Relaxed structures: NiAl(110) on N-ended Ta2N(11−21) (ε-Fe2N structure)

The metal film is strained to fit the substrate, and the learned potential PET-MAD placed it. DFT then relaxed the substrate's upper half and the film's two nearest planes, with the rest of the film rigid.

The substrate's slab alone (24 N and 48 Ta atoms), relaxed in r2SCAN+rVV10:
72
Lattice="7.2167 0 0 2.8489 14.1494 0 0 0 26.6612" pbc="T T F"
N 1.862 1.575 5.519
N 7.181 3.943 5.5
N 3.287 8.649 5.519
N 8.605 11.017 5.5
Ta 6.937 1.785 5.663
Ta 5.106 4.09 5.674
Ta 3.019 6.564 5.657
Ta 8.361 8.86 5.663
Ta 6.53 11.165 5.674
Ta 4.444 13.639 5.657
Ta 3.993 1.327 5.938
Ta 2.045 3.654 5.948
Ta 7.42 6.055 5.875
Ta 5.418 8.402 5.938
Ta 3.469 10.729 5.948
Ta 8.844 13.13 5.875
N 3.555 4.91 6.831
N 4.979 11.984 6.831
Ta 1.729 1.429 7.822
Ta 5.095 6.152 7.803
Ta 3.154 8.504 7.822
Ta 6.52 13.227 7.803
Ta 7.042 3.779 7.851
Ta 8.466 10.854 7.851
N 7.208 5.921 7.96
N 8.632 12.995 7.96
Ta 5.968 0.986 8.215
Ta 4.059 3.332 8.212
Ta 2.098 5.686 8.199
Ta 7.393 8.061 8.215
Ta 5.484 10.407 8.212
Ta 3.522 12.761 8.199
N 7.47 2.177 9.187
N 3.608 6.893 9.187
N 8.894 9.252 9.187
N 5.033 13.968 9.187
Ta 3.658 1.079 10.136
Ta 7.063 5.779 10.135
Ta 5.082 8.154 10.136
Ta 8.488 12.854 10.135
Ta 1.72 3.397 10.176
Ta 3.144 10.472 10.176
N 3.84 3.192 10.396
N 5.264 10.266 10.396
Ta 0.678 0.546 10.533
Ta 4.054 5.289 10.522
Ta 2.103 7.62 10.533
Ta 5.478 12.364 10.522
Ta 5.978 2.891 10.59
Ta 7.403 9.966 10.59
N 5.6 6.584 11.441
N 7.024 13.659 11.441
Ta 5.637 0.681 12.46
Ta 3.674 2.985 12.519
Ta 7.061 7.755 12.46
Ta 5.098 10.06 12.519
Ta 1.761 5.394 12.585
Ta 3.185 12.469 12.585
Ta 0.781 2.565 12.671
Ta 6.019 4.878 12.656
Ta 2.206 9.64 12.671
Ta 7.444 11.953 12.656
Ta 2.652 0.197 12.768
N 0.534 0.436 12.829
Ta 4.076 7.272 12.768
N 1.958 7.511 12.829
N 3.858 5.105 12.854
N 5.283 12.18 12.854
N 4.121 1.351 13.6
N 7.648 4.281 13.601
N 5.545 8.425 13.6
N 9.072 11.356 13.601

The strained film alone (32 Al and 32 Ni atoms), relaxed in r2SCAN+rVV10:
64
Lattice="7.2167 0 0 2.8489 14.1494 0 0 0 26.6612" pbc="T T F"
Al 1.112 0.923 15.928
Al 5.978 2.692 15.928
Al 3.628 4.461 15.928
Al 1.278 6.23 15.928
Al 6.144 7.998 15.928
Al 3.794 9.767 15.928
Al 8.661 11.536 15.928
Al 6.311 13.304 15.928
Ni 5.895 0.039 16.055
Ni 3.545 1.808 16.055
Ni 1.195 3.576 16.055
Ni 6.061 5.345 16.055
Ni 3.711 7.114 16.055
Ni 8.578 8.882 16.055
Ni 6.228 10.651 16.055
Ni 3.878 12.42 16.055
Ni 2.286 0.038 17.944
Al 4.72 0.923 17.92
Ni 7.153 1.806 17.944
Al 2.37 2.691 17.92
Ni 4.803 3.575 17.944
Al 7.236 4.46 17.92
Ni 2.453 5.344 17.944
Al 4.886 6.229 17.92
Ni 7.319 7.113 17.944
Al 2.536 7.997 17.92
Ni 4.969 8.881 17.944
Al 7.402 9.766 17.92
Ni 2.619 10.65 17.944
Al 5.052 11.535 17.92
Ni 7.485 12.419 17.944
Al 2.702 13.303 17.92
Ni 5.895 0.039 19.883
Al 1.112 0.923 19.883
Ni 3.545 1.807 19.883
Al 5.979 2.692 19.883
Ni 1.195 3.576 19.883
Al 3.629 4.46 19.883
Ni 6.062 5.345 19.883
Al 1.278 6.229 19.883
Ni 3.712 7.113 19.883
Al 6.145 7.998 19.883
Ni 8.578 8.882 19.883
Al 3.795 9.766 19.883
Ni 6.228 10.651 19.883
Al 8.661 11.535 19.883
Ni 3.878 12.419 19.883
Al 6.311 13.304 19.883
Ni 2.287 0.039 21.903
Al 4.72 0.923 21.903
Ni 7.154 1.807 21.903
Al 2.37 2.692 21.903
Ni 4.804 3.576 21.903
Al 7.237 4.46 21.903
Ni 2.453 5.345 21.903
Al 4.887 6.229 21.903
Ni 7.32 7.113 21.903
Al 2.537 7.998 21.903
Ni 4.97 8.882 21.903
Al 7.403 9.767 21.903
Ni 2.62 10.651 21.903
Al 5.053 11.535 21.903
Ni 7.486 12.419 21.903
Al 2.703 13.304 21.903
